Relaxed surfaces of SiCo8 (I4/mmm)

Miller indices refer to the conventional cell with roughly a = 7.4 Å, c = 3.5 Å. A slab's termination, or an adsorbate's site, needn't be the most stable one. Unless it was free, the lattice is the bulk crystal's, which may come from another functional.

A (301) slab (48 Co and 6 Si atoms, net moment 83.2 μB), relaxed in r2SCAN:
54
Lattice="7.4401 0 0 3.7201 6.4729 0 0 0 24.2009" pbc="T T F"
Si 3.72 3.557 6.973
Co 2.477 1.429 7.117
Co 4.963 1.429 7.117
Co 7.44 1.449 7.137
Co 6.205 3.602 7.072
Co 8.676 3.602 7.072
Co 4.936 5.732 7.108
Co 7.44 5.74 7.085
Co 9.944 5.732 7.108
Co 2.513 0.002 9.037
Co 4.927 0.002 9.037
Co 7.44 4.325 9.005
Si 7.44 0.004 9.063
Co 3.72 2.147 9.103
Co 1.258 2.181 9.057
Co 6.182 2.181 9.057
Co 4.978 4.298 9.078
Co 9.902 4.298 9.078
Co 1.254 0.725 11.087
Co 3.72 0.74 11.088
Co 6.186 0.725 11.087
Co 2.5 2.89 11.118
Co 4.94 2.89 11.118
Si 7.44 2.898 11.063
Co 3.72 5.036 11.104
Co 6.195 5.053 11.072
Co 8.686 5.053 11.072
Co 2.466 1.472 13.114
Co 4.974 1.472 13.114
Co 7.44 1.457 13.113
Co 3.72 3.634 13.097
Co 6.195 3.617 13.129
Co 8.686 3.617 13.129
Co 4.94 5.78 13.083
Si 7.44 5.772 13.138
Co 9.94 5.78 13.083
Co 2.462 0.016 15.144
Co 4.978 0.016 15.144
Co 7.44 0.05 15.098
Si 3.72 2.193 15.138
Co 4.978 4.372 15.123
Co 9.902 4.372 15.123
Co 6.233 2.195 15.164
Co 8.647 2.195 15.164
Co 7.44 4.345 15.196
Co 3.72 0.748 17.064
Co 1.243 0.768 17.084
Co 6.197 0.768 17.084
Co 2.504 2.938 17.093
Co 4.936 2.938 17.093
Co 7.44 2.93 17.116
Co 6.205 5.068 17.129
Co 8.676 5.068 17.129
Si 3.72 5.113 17.228

A (110) slab (16 Co and 2 Si atoms, net moment 28.4 μB), relaxed in r2SCAN with the first 6 atoms held:
18
Lattice="3.5315 0 0 1.7657 5.261 0 0 0 22.7755" pbc="T T F"
Si 0 0 10.504
Co 1.766 1.766 10.504
Co 3.531 3.494 10.504
Co 1.766 0 12.271
Co 3.531 1.768 12.272
Co 1.766 3.493 12.272
Co 0 0 7.07
Co 1.766 1.753 7.056
Co 3.531 3.507 7.056
Co 1.766 0 8.733
Co 3.531 1.758 8.745
Co 1.766 3.503 8.745
Co 0 0 13.947
Co 1.766 1.784 14.019
Co 3.531 3.477 14.019
Si 1.766 0 15.654
Co 3.531 1.671 15.794
Co 1.766 3.59 15.794

A (100) slab (24 Co and 3 Si atoms, net moment 41.4 μB), relaxed in r2SCAN with the first 9 atoms held:
27
Lattice="3.5315 0 0 0 7.4401 0 0 0 23.9604" pbc="T T F"
Co 1.766 3.72 10.73
Co 1.766 1.249 10.759
Co 1.766 6.191 10.759
Co 0 0 12.011
Co 0 2.471 11.981
Co 0 4.969 11.981
Co 1.766 1.22 13.23
Si 1.766 3.72 13.23
Co 1.766 6.22 13.23
Co 0 0 7.245
Co 0 2.482 7.186
Co 0 4.958 7.186
Co 1.766 1.263 8.243
Co 1.766 6.177 8.243
Co 1.766 3.72 8.257
Si 0 0 9.54
Co 0 2.511 9.52
Co 0 4.929 9.52
Co 0 0 14.376
Co 0 2.479 14.471
Co 0 4.961 14.471
Co 1.766 1.234 15.681
Co 1.766 6.207 15.681
Co 1.766 3.72 15.774
Si 0 0 16.793
Co 0 2.48 16.793
Co 0 4.961 16.793

A (211) slab (40 Co and 5 Si atoms, net moment 70.1 μB), relaxed in r2SCAN:
45
Lattice="5.5494 0 0 -1.6855 7.273 0 0 0 25.3346" pbc="T T F"
Co 1.119 4.077 7.136
Co 1.523 1.64 7.228
Co 0.403 6.486 7.221
Si 3.762 7.266 7.809
Co 4.932 2.456 7.881
Co 4.383 4.847 7.881
Co 3.32 0.783 8.609
Co 2.737 3.208 8.595
Co 2.18 5.635 8.603
Co 0.538 4.003 9.4
Co 1.108 1.558 9.493
Co -0.024 6.404 9.504
Si 4.41 2.319 10.229
Co 3.847 4.763 10.245
Co 3.299 7.149 10.271
Co 2.183 3.086 11.037
Co 1.622 5.512 11.028
Co 2.761 0.646 11.06
Co 0.547 1.421 11.885
Co -0.01 3.858 11.852
Co -0.571 6.29 11.871
Co 3.864 2.19 12.669
Si 3.302 4.623 12.667
Co 2.74 7.056 12.666
Co 2.193 0.552 13.449
Co 1.625 2.957 13.463
Co 1.065 5.388 13.482
Co -0.021 1.327 14.275
Co -0.567 3.734 14.307
Co -1.128 6.161 14.298
Co 3.305 2.098 15.063
Co 2.757 4.484 15.09
Si 2.194 6.928 15.105
Co 1.632 0.416 15.842
Co 1.079 2.842 15.831
Co 0.517 5.244 15.935
Co 4.969 1.19 16.726
Co 4.424 3.612 16.732
Co 3.867 6.038 16.74
Si 2.843 1.981 17.526
Co 2.221 4.399 17.453
Co 1.672 6.791 17.454
Co 1.218 0.334 18.106
Co 0.652 2.761 18.113
Co -0.064 5.17 18.199
